Relaxed structures from a DFT study of Ga on Al's site at the threading mixed (a+c) dislocation in AlN (P63mc)

They can include metastable forms and reference structures, such as a clean host or a free molecule. Learned potentials proposed many of the starting structures, and made any amorphous part.

The defect in the dipole's cell (Al335GaN336, charge -1, net moment 1 μB), relaxed in r2SCAN:
672
Lattice="18.421 -18.8895 1.8583 18.7425 18.8895 -2.6399 0 0 9.9566" pbc="T T T"
N 22.889 11.659 -1.551
N 16.706 11.738 -1.474
Al 27.49 7.238 -1.413
N 19.827 11.698 -1.43
N 15.301 14.49 -1.371
Al 25.936 9.856 -1.275
N 18.459 14.418 -1.253
N 21.548 14.378 -1.285
Al 24.437 7.208 -1.083
Al 13.499 9.945 -1.143
Al 26.074 4.575 -1.048
Al 15.112 7.205 -0.994
Al 22.873 9.874 -1.004
Al 24.456 12.522 -1.024
N 17.3 17.147 -0.968
N 20.381 17.097 -0.979
Al 18.261 7.215 -0.882
Al 21.369 7.203 -0.91
Al 16.654 9.92 -0.94
Al 19.785 9.896 -0.893
Al 15.138 12.653 -0.935
Al 27.894 2.019 -0.762
Al 16.838 4.516 -0.792
Al 19.962 4.519 -0.764
Al 23.041 4.519 -0.839
Al 18.294 12.601 -0.798
Al 21.4 12.571 -0.827
Al 24.851 1.849 -0.664
Al 34.473 0.998 -0.647
Al 31.337 1.36 -0.59
Al 18.687 1.82 -0.571
Al 21.775 1.819 -0.594
Al 16.941 15.333 -0.607
Al 20.056 15.285 -0.582
Al 29.587 -0.498 -0.5
Al 23.6 -0.879 -0.369
Al 26.674 -0.806 -0.375
N 31.954 4.798 -0.376
Al 18.89 18.011 -0.281
Al 25.466 -3.563 -0.091
Al 9.439 0.45 -0.067
Al 33.398 3.728 -0.118
N 30.382 -4.297 -0.008
N 7.096 4.414 -0.01
Al 28.654 -3.45 0.135
Al 6.547 0.776 0.056
Al 3.488 0.867 0.06
Al 27.195 -6.242 0.202
Al 13.182 -3.681 0.235
N 28.913 4.715 0.299
N 8.838 7.1 0.312
Al 5.428 3.537 0.39
Ga 30.544 3.764 0.503
N 10.377 4.269 0.488
N 27.429 7.275 0.467
N 10.409 9.916 0.47
Al 30.357 -6.127 0.559
N 8.713 -4.667 0.628
Al 8.619 3.432 0.607
N 25.89 9.892 0.61
Al 11.768 -6.372 0.704
Al 7.196 6.208 0.707
N 11.967 7.116 0.663
N 7.168 -7.273 0.786
N 26.041 4.564 0.83
N 24.41 7.216 0.803
N 13.521 9.944 0.774
N 32.643 -1.62 0.912
Al 29.017 6.425 0.877
N 15.127 7.192 0.919
N 22.847 9.891 0.888
N 24.406 12.565 0.863
Al 10.255 -9.019 0.966
Al 10.269 -3.881 0.994
N 13.681 4.411 0.971
N 18.27 7.208 1.022
N 21.365 7.202 0.985
Al 27.467 9.02 1.035
N 16.664 9.922 0.967
N 19.777 9.905 1.006
N 15.156 12.664 0.975
Al 32.233 -3.422 1.096
N 27.962 1.965 1.118
N 16.857 4.495 1.116
N 19.976 4.505 1.136
N 23.044 4.508 1.053
Al 10.364 6.125 1.051
N 18.283 12.619 1.105
N 21.368 12.597 1.07
Al 8.741 -6.416 1.198
N 5.813 -4.574 1.162
N 24.88 1.822 1.234
Al 11.939 8.974 1.206
N 34.536 1.021 1.253
N 31.528 1.228 1.319
N 12.504 1.611 1.336
N 15.611 1.763 1.321
N 18.708 1.801 1.332
N 21.797 1.801 1.307
Al 25.984 6.349 1.3
N 20.009 15.318 1.32
N 16.904 15.353 1.299
N 29.554 -0.555 1.357
Al 27.629 3.757 1.37
Al 13.558 6.259 1.426
Al 24.407 8.987 1.368
Al 13.516 11.786 1.368
N 7.791 -1.969 1.499
N 20.532 -0.908 1.543
N 23.613 -0.902 1.53
N 26.671 -0.84 1.516
Al 12.163 3.439 1.548
Al 22.931 6.305 1.545
Al 15.076 9.024 1.466
Al 22.905 11.654 1.538
N 4.719 -1.836 1.603
N 11.325 -1.327 1.638
N 14.359 -0.993 1.641
N 17.447 -0.918 1.577
Al 34.248 -0.802 1.597
Al 24.621 3.631 1.643
Al 16.716 6.315 1.603
Al 19.841 6.311 1.638
Al 18.221 9.013 1.585
Al 21.331 8.99 1.553
Al 16.69 11.726 1.597
Al 19.823 11.688 1.649
N 18.849 18.05 1.618
N 22.323 -14.388 1.712
N 19.209 -14.337 1.721
Al 7.375 -3.75 1.725
N 22.352 -3.619 1.747
Al 15.325 3.583 1.725
Al 15.256 14.453 1.692
N 19.252 -3.613 1.763
N 25.485 -3.593 1.817
Al 31.297 -0.557 1.784
N 9.413 0.482 1.796
Al 18.456 3.614 1.782
Al 21.555 3.61 1.758
N 33.377 3.762 1.755
Al 18.432 14.393 1.821
Al 21.532 14.357 1.798
Al 18.829 -17.977 1.94
N 16.164 -14.263 1.868
N 20.933 -11.685 1.873
N 24.081 -11.736 1.937
N 22.553 -9.019 1.942
N 20.945 -6.316 1.884
N 24.071 -6.321 1.929
N 16.181 -3.631 1.869
N 6.558 0.816 1.946
Al 23.389 0.917 1.947
Al 26.513 1.001 1.875
Al 29.705 1.583 1.945
N 17.838 -11.639 1.964
N 19.434 -8.989 1.96
N 17.85 -6.303 1.964
Al 4.382 -3.645 1.977
N 28.672 -3.482 2.035
Al 14.132 0.835 2.017
N 3.512 0.895 1.959
Al 17.204 0.898 1.999
Al 20.293 0.906 1.984
Al 33.068 1.967 2.025
N 16.35 -8.966 2.124
N 25.698 -9.027 2.068
N 27.221 -6.263 2.112
N 13.156 -3.754 2.103
Al 17.273 17.121 2.1
Al 20.352 17.072 2.096
Al 20.727 -15.297 2.211
N 14.778 -11.572 2.223
N 14.783 -6.334 2.183
Al 19.028 -1.801 2.218
Al 22.114 -1.799 2.196
Al 25.209 -1.758 2.21
Al 28.306 -1.619 2.206
Al 11.173 0.522 2.183
Al 17.658 -15.257 2.286
Al 15.955 -1.822 2.289
Al 9.489 -1.495 2.337
Al 6.337 -1.02 2.279
Al 3.231 -0.925 2.332
N 5.452 3.572 2.297
Al 19.37 -12.581 2.446
Al 22.472 -12.617 2.426
N 13.269 -8.957 2.438
Al 20.824 -4.505 2.387
Al 23.946 -4.495 2.415
Al 12.904 -1.965 2.398
N 30.362 3.613 2.423
Al 20.985 -9.902 2.514
Al 19.41 -7.198 2.529
Al 22.513 -7.21 2.504
N 30.407 -6.14 2.48
Al 17.748 -4.503 2.459
N 8.633 3.435 2.497
Al 16.309 -12.531 2.62
N 11.719 -11.567 2.646
Al 17.901 -9.877 2.613
Al 24.107 -9.929 2.564
Al 25.653 -7.193 2.614
N 11.715 -6.333 2.583
Al 27.124 -4.409 2.567
N 7.224 6.225 2.617
Al 16.35 -7.196 2.691
Al 14.723 -4.547 2.655
Al 8.189 1.591 2.653
Al 5.106 1.741 2.656
Al 2.025 1.801 2.656
Al 31.899 4.555 2.722
Al 27.248 -9.945 2.761
N 10.2 -8.98 2.848
N 10.143 -3.654 2.764
N 28.959 6.355 2.758
Al 14.844 -9.839 2.868
Al 28.802 -7.117 2.875
N 27.423 8.985 2.919
Al 13.296 -12.442 3.018
Al 13.298 -7.2 3.005
N 32.167 -3.454 2.975
N 10.419 6.125 2.974
N 8.684 -6.355 3.077
Al 11.704 -4.548 3.1
Al 30.421 -4.295 3.073
Al 7.097 4.375 3.052
N 11.974 8.961 3.123
N 27.51 3.664 3.244
N 25.926 6.314 3.188
Al 11.785 -9.838 3.252
N 13.585 6.243 3.336
N 24.368 8.97 3.257
N 13.543 11.792 3.286
Al 10.261 -7.24 3.445
N 12.144 3.45 3.441
Al 29.088 4.596 3.418
N 22.888 6.282 3.44
Al 8.807 7.09 3.372
N 15.094 9.02 3.377
N 21.311 8.984 3.45
N 22.888 11.659 3.428
N 34.219 -0.768 3.494
N 24.548 3.59 3.535
N 16.711 6.301 3.508
N 19.816 6.295 3.538
N 18.219 9.012 3.488
Al 10.381 9.915 3.532
N 16.704 11.744 3.506
N 19.826 11.7 3.549
N 7.277 -3.663 3.592
N 15.303 3.562 3.631
Al 10.422 4.298 3.573
Al 27.489 7.231 3.559
N 15.294 14.507 3.61
Al 8.831 -4.622 3.746
N 31.281 -0.574 3.661
N 18.42 3.588 3.686
N 21.503 3.579 3.657
Al 11.949 7.128 3.723
Al 25.937 9.855 3.704
N 18.458 14.422 3.726
N 21.547 14.379 3.693
N 18.862 -17.95 3.842
N 23.33 0.877 3.848
N 26.431 0.943 3.78
N 29.554 1.329 3.825
Al 13.498 9.947 3.835
Al 7.214 -7.253 3.884
N 4.317 -3.599 3.869
N 14.104 0.8 3.912
N 17.167 0.865 3.898
N 20.245 0.872 3.885
N 33.036 2.038 3.909
Al 26.069 4.578 3.928
Al 24.437 7.209 3.895
Al 32.637 -1.662 3.992
Al 13.658 4.454 4.032
Al 15.112 7.206 3.984
Al 16.653 9.924 4.038
Al 22.873 9.874 3.975
Al 24.456 12.522 3.954
Al 15.135 12.661 4.044
N 20.38 17.099 3.999
N 17.298 17.158 4.006
N 20.747 -15.269 4.114
N 18.984 -1.835 4.117
N 22.072 -1.834 4.097
N 25.167 -1.804 4.113
N 28.248 -1.694 4.105
N 11.155 0.554 4.059
Al 23.04 4.519 4.139
Al 18.261 7.216 4.096
Al 21.369 7.203 4.068
Al 19.784 9.898 4.085
N 17.666 -15.227 4.183
N 15.912 -1.861 4.185
N 9.429 -1.384 4.24
N 6.28 -0.965 4.182
N 3.18 -0.88 4.232
Al 27.897 2.018 4.198
Al 16.838 4.516 4.186
Al 19.962 4.519 4.214
Al 18.294 12.604 4.181
Al 21.4 12.572 4.152
N 19.371 -12.56 4.343
N 22.486 -12.594 4.329
Al 5.826 -4.596 4.26
N 20.793 -4.528 4.288
N 23.926 -4.52 4.322
N 12.884 -2.021 4.278
Al 34.487 0.981 4.34
Al 31.417 1.217 4.3
Al 24.857 1.847 4.306
N 20.98 -9.893 4.414
N 19.385 -7.207 4.425
N 22.503 -7.218 4.408
N 17.704 -4.532 4.353
Al 12.505 1.676 4.406
Al 15.595 1.793 4.396
Al 18.688 1.819 4.407
Al 21.777 1.818 4.383
Al 16.943 15.34 4.372
Al 20.056 15.286 4.397
N 16.294 -12.514 4.509
N 17.879 -9.871 4.506
N 24.118 -9.924 4.472
N 25.661 -7.208 4.527
N 14.661 -4.584 4.54
N 27.115 -4.448 4.483
Al 29.576 -0.502 4.458
N 8.139 1.654 4.544
Al 17.374 -17.041 4.566
N 16.304 -7.214 4.581
Al 7.737 -2.043 4.598
Al 20.514 -0.89 4.62
Al 23.597 -0.879 4.61
Al 26.667 -0.803 4.604
N 1.982 1.844 4.556
N 5.066 1.789 4.556
N 31.833 4.653 4.612
N 27.275 -9.956 4.678
Al 4.686 -1.868 4.68
Al 11.293 -1.211 4.734
Al 14.345 -0.953 4.717
Al 17.431 -0.894 4.654
Al 18.891 18.012 4.701
Al 19.237 -14.373 4.804
Al 22.34 -14.417 4.785
N 14.798 -9.863 4.756
N 28.832 -7.14 4.794
Al 19.239 -3.597 4.842
Al 22.335 -3.599 4.821
Al 33.39 3.704 4.845
N 13.235 -12.516 4.895
N 13.241 -7.231 4.89
Al 25.463 -3.563 4.886
Al 9.439 0.451 4.911
Al 16.192 -14.317 4.957
Al 17.861 -11.663 5.048
Al 20.943 -11.699 4.951
Al 24.074 -11.747 5.005
Al 19.44 -8.991 5.041
Al 22.546 -9.016 5.016
Al 17.852 -6.296 5.048
Al 20.937 -6.304 4.962
Al 24.054 -6.304 5.001
N 11.62 -4.63 4.969
N 30.375 -4.291 4.964
Al 16.179 -3.608 4.954
Al 6.547 0.777 5.034
Al 3.488 0.867 5.039
N 7.095 4.414 4.968
N 11.738 -9.873 5.134
Al 25.677 -9.024 5.135
Al 28.648 -3.453 5.105
Al 16.367 -8.982 5.215
Al 27.194 -6.242 5.18
Al 13.181 -3.682 5.215
Al 14.809 -11.644 5.321
N 10.203 -7.275 5.325
Al 14.802 -6.321 5.278
N 28.977 4.626 5.284
N 8.838 7.1 5.29
Al 5.427 3.537 5.368
N 27.436 7.249 5.436
N 10.409 9.917 5.449
Al 13.309 -8.987 5.533
Al 30.356 -6.121 5.536
N 10.376 4.269 5.466
N 8.713 -4.667 5.607
Al 8.619 3.433 5.585
N 11.967 7.116 5.641
N 25.896 9.882 5.588
Al 11.782 -11.63 5.747
Al 11.767 -6.373 5.683
Al 30.541 3.823 5.69
Al 7.195 6.208 5.685
N 7.168 -7.274 5.765
N 26.052 4.558 5.809
Al 29.018 6.385 5.842
N 24.414 7.211 5.782
N 13.522 9.945 5.752
N 24.409 12.561 5.841
Al 10.256 -9.022 5.948
N 32.647 -1.584 5.9
N 13.681 4.411 5.95
N 15.127 7.193 5.897
N 16.663 9.924 5.945
N 22.849 9.889 5.867
Al 10.269 -3.881 5.974
N 23.046 4.507 6.031
Al 10.364 6.125 6.029
N 18.27 7.209 6
N 21.366 7.201 5.964
Al 27.472 9.001 6.01
N 19.778 9.905 5.985
N 21.369 12.597 6.048
N 15.155 12.671 5.953
N 5.813 -4.574 6.141
Al 32.233 -3.399 6.092
N 27.93 1.938 6.08
N 16.857 4.495 6.094
N 19.977 4.506 6.114
N 18.283 12.62 6.083
Al 8.741 -6.417 6.176
N 34.489 1.038 6.246
N 31.408 1.398 6.193
N 24.874 1.82 6.207
Al 11.939 8.975 6.184
N 29.566 -0.565 6.325
N 12.504 1.611 6.314
N 15.61 1.762 6.3
N 18.707 1.8 6.31
N 21.795 1.801 6.285
Al 25.987 6.342 6.283
Al 24.409 8.984 6.346
Al 13.517 11.787 6.346
N 20.01 15.319 6.298
N 16.905 15.359 6.276
Al 27.624 3.729 6.355
Al 13.558 6.259 6.404
Al 15.076 9.024 6.444
N 17.327 -16.997 6.466
N 7.79 -1.969 6.477
N 20.532 -0.909 6.521
N 23.614 -0.902 6.509
N 26.677 -0.842 6.5
Al 12.163 3.439 6.526
Al 22.932 6.305 6.523
Al 21.332 8.99 6.532
Al 22.906 11.653 6.516
N 4.718 -1.836 6.581
N 11.323 -1.329 6.616
N 14.358 -0.995 6.619
N 17.446 -0.919 6.555
Al 34.258 -0.793 6.593
Al 24.622 3.629 6.621
Al 16.716 6.315 6.581
Al 19.842 6.312 6.616
Al 18.221 9.014 6.563
Al 16.689 11.728 6.574
Al 19.823 11.689 6.627
N 18.852 18.051 6.598
N 22.322 -14.388 6.69
N 19.203 -14.338 6.7
Al 7.375 -3.75 6.704
N 19.251 -3.614 6.742
N 22.352 -3.62 6.725
Al 15.325 3.583 6.703
Al 21.555 3.61 6.737
N 33.379 3.798 6.718
Al 15.255 14.462 6.673
N 16.145 -14.27 6.844
N 16.179 -3.633 6.848
N 25.485 -3.595 6.794
Al 31.323 -0.502 6.751
N 9.413 0.482 6.774
Al 18.456 3.614 6.761
Al 18.432 14.395 6.799
Al 21.533 14.356 6.776
Al 18.832 -17.979 6.921
N 20.931 -11.686 6.851
N 24.081 -11.736 6.915
N 17.832 -11.644 6.941
N 19.431 -8.991 6.938
N 22.552 -9.019 6.92
N 17.846 -6.307 6.943
N 20.944 -6.317 6.863
N 24.07 -6.321 6.907
N 6.556 0.816 6.924
N 3.508 0.896 6.938
Al 23.383 0.918 6.926
Al 26.479 0.994 6.87
Al 29.55 1.325 6.876
N 25.697 -9.027 7.046
Al 4.382 -3.645 6.955
N 28.671 -3.482 7.005
Al 14.131 0.834 6.995
Al 17.204 0.898 6.977
Al 20.291 0.906 6.962
Al 33.012 2.017 7.017
N 16.342 -8.978 7.103
N 27.221 -6.262 7.09
N 13.155 -3.757 7.082
Al 17.275 17.124 7.087
Al 20.353 17.072 7.076
Al 20.725 -15.297 7.189
N 14.762 -11.611 7.203
N 14.78 -6.339 7.162
Al 19.027 -1.802 7.196
Al 22.114 -1.8 7.175
Al 25.209 -1.763 7.191
Al 28.306 -1.633 7.198
Al 11.173 0.522 7.161
Al 17.651 -15.258 7.262
Al 15.954 -1.824 7.267
Al 9.488 -1.493 7.315
Al 6.336 -1.02 7.257
Al 3.231 -0.925 7.31
N 5.451 3.572 7.275
Al 19.368 -12.581 7.424
Al 22.471 -12.617 7.405
N 13.265 -8.97 7.416
Al 17.747 -4.506 7.437
Al 20.824 -4.506 7.366
Al 23.946 -4.496 7.393
Al 12.904 -1.967 7.377
Al 20.984 -9.902 7.492
Al 24.107 -9.929 7.542
Al 19.409 -7.199 7.507
Al 22.512 -7.21 7.482
N 30.407 -6.137 7.458
Al 27.125 -4.41 7.547
N 8.633 3.435 7.475
N 30.418 3.754 7.467
Al 16.31 -12.54 7.603
N 11.716 -11.595 7.621
Al 17.899 -9.881 7.592
Al 25.653 -7.193 7.592
N 11.715 -6.34 7.562
Al 14.723 -4.551 7.634
Al 8.189 1.591 7.631
Al 5.104 1.742 7.634
Al 2.019 1.802 7.634
N 7.224 6.225 7.595
Al 27.248 -9.945 7.739
Al 16.347 -7.204 7.669
N 10.144 -3.658 7.744
Al 31.964 4.649 7.745
N 28.952 6.378 7.719
Al 14.836 -9.86 7.844
N 10.204 -8.993 7.828
Al 28.802 -7.117 7.853
N 27.421 8.987 7.894
Al 13.281 -12.503 7.969
Al 13.297 -7.21 7.983
N 32.162 -3.437 7.961
Al 7.097 4.375 8.03
N 10.419 6.124 7.952
N 8.687 -6.361 8.055
Al 11.704 -4.553 8.079
Al 30.425 -4.295 8.057
N 11.974 8.959 8.101
Al 11.787 -9.861 8.232
N 27.514 3.657 8.215
N 25.93 6.314 8.17
N 24.369 8.97 8.235
N 13.585 6.242 8.315
N 13.544 11.787 8.263
Al 10.262 -7.25 8.423
N 12.144 3.449 8.419
Al 29.07 4.632 8.407
N 22.888 6.282 8.418
Al 8.807 7.089 8.351
N 15.094 9.018 8.355
N 21.312 8.984 8.428
N 34.229 -0.757 8.482
N 24.55 3.59 8.512
N 16.712 6.3 8.487
N 19.816 6.295 8.516
N 18.22 9.011 8.466
Al 10.381 9.914 8.511
N 7.278 -3.665 8.57
N 31.311 -0.482 8.615
N 15.303 3.562 8.609
N 21.504 3.579 8.635
Al 10.422 4.298 8.552
Al 8.831 -4.626 8.724
N 29.474 1.254 8.734
N 18.42 3.588 8.664
Al 11.949 7.128 8.701
N 18.849 -17.947 8.822
N 4.318 -3.601 8.847
N 23.327 0.878 8.828
N 26.417 0.945 8.771
Al 7.217 -7.26 8.862
N 14.104 0.8 8.89
N 17.167 0.865 8.876
N 20.244 0.873 8.863
N 33.018 2.072 8.895
Al 32.626 -1.616 8.977
N 11.155 0.554 9.037
Al 13.658 4.454 9.011
N 20.746 -15.269 9.091
N 18.985 -1.834 9.095
N 22.073 -1.834 9.076
N 25.17 -1.806 9.091
N 28.26 -1.707 9.088
N 17.665 -15.223 9.157
Al 5.827 -4.598 9.238
N 15.913 -1.861 9.163
N 9.43 -1.385 9.218
N 6.281 -0.966 9.16
N 3.181 -0.881 9.211
N 19.373 -12.558 9.321
N 22.486 -12.594 9.308
N 17.706 -4.53 9.331
N 20.794 -4.528 9.266
N 23.928 -4.52 9.301
N 12.884 -2.02 9.256
N 20.981 -9.893 9.393
N 24.118 -9.924 9.45
N 19.386 -7.205 9.403
N 22.504 -7.218 9.386
Al 12.505 1.676 9.384
Al 15.595 1.793 9.374
Al 17.357 -17.034 9.547
N 16.301 -12.505 9.489
N 17.883 -9.867 9.484
N 25.662 -7.208 9.505
N 14.663 -4.582 9.518
N 27.12 -4.45 9.463
N 8.139 1.653 9.522
N 1.982 1.844 9.533
N 5.067 1.788 9.534
N 16.308 -7.207 9.558
Al 7.738 -2.045 9.576
Al 17.432 -0.894 9.632
Al 20.515 -0.89 9.598
N 27.276 -9.957 9.656
N 14.806 -9.845 9.728
Al 4.687 -1.869 9.658
Al 11.293 -1.211 9.712
Al 14.345 -0.952 9.695
Al 19.237 -14.371 9.782
Al 22.34 -14.417 9.764
N 13.252 -12.465 9.839
N 28.832 -7.141 9.772
Al 19.241 -3.595 9.82
Al 22.336 -3.599 9.799
Al 16.202 -14.307 9.939
Al 20.945 -11.699 9.929
N 13.242 -7.227 9.867
Al 20.939 -6.303 9.94
N 11.622 -4.629 9.947
Al 16.18 -3.606 9.932
Al 17.867 -11.658 10.029
Al 24.074 -11.747 9.983
Al 19.443 -8.988 10.019
Al 22.547 -9.016 9.994
Al 17.855 -6.292 10.026
Al 24.055 -6.304 9.98
N 11.741 -9.866 10.112
Al 25.678 -9.024 10.114
Al 16.373 -8.972 10.191
Al 14.82 -11.618 10.294
N 10.204 -7.273 10.302
Al 14.804 -6.318 10.255
Al 13.312 -8.981 10.51
Al 11.786 -11.623 10.721
N 17.326 -16.991 11.441
